Relaxed structures from a DFT study of these cases:
- Si2H6 adsorbed on amorphous Al2O3 with 7.2 OH per nm²
- the reaction O-H* + Si2H6 → O-SiH3* + SiH4 on amorphous Al2O3 with 7.2 OH per nm²
- the reaction O-H* + Si2H6 → O-SiH2(SiH3)* + H2 on amorphous Al2O3 with 7.2 OH per nm²
- the reaction Si2H6 → SiH2(SiH3)* + H* on amorphous Al2O3 with 7.2 OH per nm²

They can include metastable forms and reference structures, such as a clean host or a free molecule. Learned potentials proposed many of the starting structures, and made any amorphous part.

A slab (Al36H16O61Si), relaxed in r2SCAN+rVV10 with the first 52 atoms held:
114
Lattice="10.3634 0 0 -0.0736 10.699 0 0 0 30" pbc="T T F"
H 0.559 4.656 6
H 9.607 0.713 6.198
H 5.632 10.403 6.731
O 0.467 5.129 6.828
O 9.748 10.666 6.761
H 9.216 6.821 7.071
O 5.081 10.394 7.52
H 5.85 3.325 7.611
H 1.074 0.032 7.696
O 8.667 6.339 7.703
O 9.895 2.857 7.856
O 7.309 9.059 7.923
O 7.394 1.112 8.008
O 5.21 2.731 8.013
O 2.407 3.369 8.13
Al 9.449 4.684 8.081
Al 1.776 5.05 8.104
O 2.843 6.349 8.106
Al 8.641 10.293 8.097
O 1.708 0.529 8.281
Al 1.059 2.227 8.485
Al 5.694 1.061 8.626
O 7.882 4.029 8.639
O 9.609 8.793 8.656
Al 8.473 2.212 8.85
Al 5.698 9.097 8.78
Al 8.071 7.672 8.858
O 3.776 9.044 9.201
Al 3.864 3.176 9.336
O 0.419 4.942 9.326
O 9.387 0.712 9.424
Al 3.141 7.388 9.432
O 4.031 1.361 9.509
O 6.329 7.542 9.528
Al 2.936 10.63 9.5
O 5.972 10.427 9.972
Al 6.879 4.149 10.114
O 0.801 2.328 10.245
O 5.134 4.168 10.174
Al 10.305 8.272 10.16
O 1.593 7.613 10.329
O 9.011 7.104 10.36
O 7.605 2.534 10.503
O 2.728 4.054 10.619
Al 0.226 0.58 10.739
O 4.096 6.629 10.674
Al 0.954 4.024 10.782
O 1.936 10.629 10.955
O 7.274 5.504 11.122
Al 5.875 6.843 11.183
O 9.971 9.604 11.252
Al 4.009 4.947 11.604
Al 5.879 10.121 11.64
Al 8.893 5.929 11.707
O 10.07 4.557 11.959
Al 8.006 1.816 12.094
Al 1.991 7.278 12.08
O 9.727 1.316 12.199
O 6.364 8.452 12.194
O 4.38 10.548 12.493
O 6.871 0.553 12.585
O 2.479 5.654 12.569
O 5.236 5.973 12.62
O 0.282 7.436 12.674
Al 2.548 10.402 12.687
O 4.486 3.604 12.813
Al 10.099 9.141 12.902
O 2.75 8.532 13.065
O 7.602 3.116 13.182
O 2.294 1.453 13.28
O 8.627 5.926 13.516
O 0.892 10.241 13.524
Al 0.378 1.227 13.71
Al 3.5 2.549 13.801
Al 6.008 3.347 13.808
Al 9.708 4.356 13.834
Al 7.069 8.516 13.872
Al 5.353 0.236 14.033
O 8.817 8.614 13.951
Al 2.26 5.404 14.301
Al 5.143 6.156 14.323
O 0.21 2.887 14.36
O 5.056 1.914 14.5
Al 9.955 7.054 14.462
O 0.561 5.529 14.554
O 2.58 3.72 14.808
O 6.499 7.153 14.803
O 6.606 9.989 14.793
O 9.401 0.833 14.916
H 1.626 3.346 14.85
O 6.038 4.727 14.934
O 3.5 6.56 14.886
Al 2.85 8.356 14.935
O 3.866 10.018 14.891
Al 7.655 5.635 15.106
O 0.991 8.058 15.179
O 8.652 4.159 15.366
Al 9.235 2.511 15.748
Al 8.018 10.659 15.681
O 8.858 6.765 15.943
H 3.855 10.121 15.859
H 0.854 8.36 16.086
H 1.9 1.082 16.321
O 7.627 1.609 16.309
H 8.561 7.608 16.347
O 3.033 8.625 16.686
O 8.407 9.418 16.829
H 7.008 1.883 16.985
O 10.232 2.411 17.171
H 3.056 7.891 17.297
Si 1.051 1.382 17.525
H 9.019 9.633 17.537
H 0.534 0.058 17.992
H 1.948 1.911 18.582

A slab (Al36H18O61Si2), relaxed in r2SCAN+rVV10 with the first 52 atoms held:
117
Lattice="10.3634 0 0 -0.0736 10.699 0 0 0 30" pbc="T T F"
H 0.559 4.656 6
H 9.607 0.713 6.198
H 5.632 10.403 6.731
O 0.467 5.129 6.828
O 9.748 10.666 6.761
H 9.216 6.821 7.071
O 5.081 10.394 7.52
H 5.85 3.325 7.611
H 1.074 0.032 7.696
O 8.667 6.339 7.703
O 9.895 2.857 7.856
O 7.309 9.059 7.923
O 7.394 1.112 8.008
O 5.21 2.731 8.013
O 2.407 3.369 8.13
Al 9.449 4.684 8.081
Al 1.776 5.05 8.104
O 2.843 6.349 8.106
Al 8.641 10.293 8.097
O 1.708 0.529 8.281
Al 1.059 2.227 8.485
Al 5.694 1.061 8.626
O 7.882 4.029 8.639
O 9.609 8.793 8.656
Al 8.473 2.212 8.85
Al 5.698 9.097 8.78
Al 8.071 7.672 8.858
O 3.776 9.044 9.201
Al 3.864 3.176 9.336
O 0.419 4.942 9.326
O 9.387 0.712 9.424
Al 3.141 7.388 9.432
O 4.031 1.361 9.509
O 6.329 7.542 9.528
Al 2.936 10.63 9.5
O 5.972 10.427 9.972
Al 6.879 4.149 10.114
O 0.801 2.328 10.245
O 5.134 4.168 10.174
Al 10.305 8.272 10.16
O 1.593 7.613 10.329
O 9.011 7.104 10.36
O 7.605 2.534 10.503
O 2.728 4.054 10.619
Al 0.226 0.58 10.739
O 4.096 6.629 10.674
Al 0.954 4.024 10.782
O 1.936 10.629 10.955
O 7.274 5.504 11.122
Al 5.875 6.843 11.183
O 9.971 9.604 11.252
Al 4.009 4.947 11.604
Al 5.879 10.11 11.639
Al 8.902 5.956 11.721
O 10.057 4.546 11.954
Al 8.011 1.812 12.089
Al 1.966 7.247 12.068
O 9.74 1.321 12.222
O 6.38 8.451 12.2
O 4.384 10.534 12.521
O 6.869 0.55 12.583
O 2.485 5.65 12.588
O 5.235 5.971 12.622
O 0.243 7.387 12.622
Al 2.545 10.402 12.652
O 4.516 3.56 12.778
Al 10.115 9.091 12.899
O 2.744 8.545 12.978
O 7.623 3.096 13.2
O 2.319 1.417 13.34
O 8.61 5.924 13.519
O 0.894 10.216 13.512
Al 0.408 1.189 13.718
Al 3.491 2.592 13.848
Al 6.008 3.333 13.797
Al 9.677 4.382 13.806
Al 7.093 8.505 13.878
Al 5.39 0.231 14.02
O 8.838 8.635 13.986
O 0.294 2.909 14.334
Al 2.271 5.374 14.34
Al 5.145 6.152 14.325
O 5.062 1.889 14.517
O 0.548 5.487 14.556
Al 10.054 7.073 14.569
H 1.227 3.25 14.66
O 2.63 3.749 14.811
O 6.503 7.153 14.812
Al 2.779 8.303 14.807
O 6.641 9.996 14.796
O 6.053 4.721 14.921
O 3.517 6.599 14.885
O 9.446 0.897 14.973
O 3.983 9.766 14.965
Al 7.659 5.641 15.089
O 1.07 8.005 15.165
O 8.657 4.138 15.345
Al 8.067 10.631 15.674
Al 9.175 2.518 15.832
H 4.221 9.844 15.9
O 8.86 6.735 15.97
H 1.773 1.029 16.28
O 7.64 1.562 16.362
H 8.564 7.583 16.364
H 1.719 8.194 16.609
O 8.389 9.392 16.841
O 2.672 8.415 16.891
H 6.979 1.804 17.009
O 10.184 2.578 17.249
H 0.183 3.436 17.477
H 9.084 9.547 17.483
Si 1.535 0.714 17.711
H 4.361 10.005 17.773
H 0.203 0.138 18.003
Si 2.939 9.606 18.045
H 1.956 1.775 18.652
H 2.936 8.976 19.393

A slab (Al36H18O61Si2), relaxed in r2SCAN+rVV10 with the first 52 atoms held:
117
Lattice="10.3634 0 0 -0.0736 10.699 0 0 0 30" pbc="T T F"
H 0.559 4.656 6
H 9.607 0.713 6.198
H 5.632 10.403 6.731
O 0.467 5.129 6.828
O 9.748 10.666 6.761
H 9.216 6.821 7.071
O 5.081 10.394 7.52
H 5.85 3.325 7.611
H 1.074 0.032 7.696
O 8.667 6.339 7.703
O 9.895 2.857 7.856
O 7.309 9.059 7.923
O 7.394 1.112 8.008
O 5.21 2.731 8.013
O 2.407 3.369 8.13
Al 9.449 4.684 8.081
Al 1.776 5.05 8.104
O 2.843 6.349 8.106
Al 8.641 10.293 8.097
O 1.708 0.529 8.281
Al 1.059 2.227 8.485
Al 5.694 1.061 8.626
O 7.882 4.029 8.639
O 9.609 8.793 8.656
Al 8.473 2.212 8.85
Al 5.698 9.097 8.78
Al 8.071 7.672 8.858
O 3.776 9.044 9.201
Al 3.864 3.176 9.336
O 0.419 4.942 9.326
O 9.387 0.712 9.424
Al 3.141 7.388 9.432
O 4.031 1.361 9.509
O 6.329 7.542 9.528
Al 2.936 10.63 9.5
O 5.972 10.427 9.972
Al 6.879 4.149 10.114
O 0.801 2.328 10.245
O 5.134 4.168 10.174
Al 10.305 8.272 10.16
O 1.593 7.613 10.329
O 9.011 7.104 10.36
O 7.605 2.534 10.503
O 2.728 4.054 10.619
Al 0.226 0.58 10.739
O 4.096 6.629 10.674
Al 0.954 4.024 10.782
O 1.936 10.629 10.955
O 7.274 5.504 11.122
Al 5.875 6.843 11.183
O 9.971 9.604 11.252
Al 4.009 4.947 11.604
Al 5.888 10.119 11.639
Al 8.889 5.931 11.701
O 10.056 4.549 11.953
Al 8.013 1.819 12.09
Al 1.99 7.269 12.084
O 9.74 1.325 12.211
O 6.377 8.449 12.188
O 4.388 10.528 12.495
O 6.882 0.557 12.577
O 2.474 5.649 12.566
O 5.236 5.972 12.62
O 0.274 7.433 12.676
Al 2.552 10.399 12.693
O 4.514 3.57 12.769
Al 10.09 9.131 12.898
O 2.735 8.535 13.066
O 7.628 3.124 13.181
O 2.306 1.429 13.321
O 8.616 5.931 13.511
O 0.877 10.226 13.537
Al 0.392 1.206 13.715
Al 3.489 2.592 13.829
Al 6.011 3.336 13.786
Al 9.677 4.366 13.813
Al 7.066 8.507 13.869
Al 5.349 0.243 14.028
O 8.816 8.625 13.966
O 0.303 2.916 14.335
Al 2.269 5.357 14.312
Al 5.134 6.14 14.325
O 5.064 1.912 14.496
O 0.55 5.517 14.537
Al 9.964 7.046 14.462
H 1.245 3.25 14.657
O 2.622 3.741 14.797
O 6.494 7.147 14.8
O 6.605 9.989 14.779
O 9.39 0.92 14.925
O 6.05 4.717 14.918
O 3.497 6.575 14.861
Al 2.841 8.33 14.931
O 3.844 10.005 14.893
Al 7.645 5.631 15.099
O 0.996 8.047 15.201
O 8.658 4.139 15.343
Al 8.028 10.656 15.658
H 3.788 10.221 15.835
Al 9.163 2.512 15.868
O 8.859 6.747 15.941
H 0.879 8.216 16.145
H 8.567 7.592 16.345
O 7.601 1.567 16.355
O 3 8.487 16.713
O 8.441 9.405 16.789
H 6.973 1.756 17.054
O 10.138 2.458 17.275
H 5.034 7.067 17.448
H 5.454 0.18 17.507
H 0.277 3.218 17.565
H 8.852 9.643 17.621
Si 4.008 8.057 17.899
Si 5.123 9.98 18.678
H 3.279 7.433 19.039
H 6.435 9.723 19.327
H 4.359 0.074 19.618
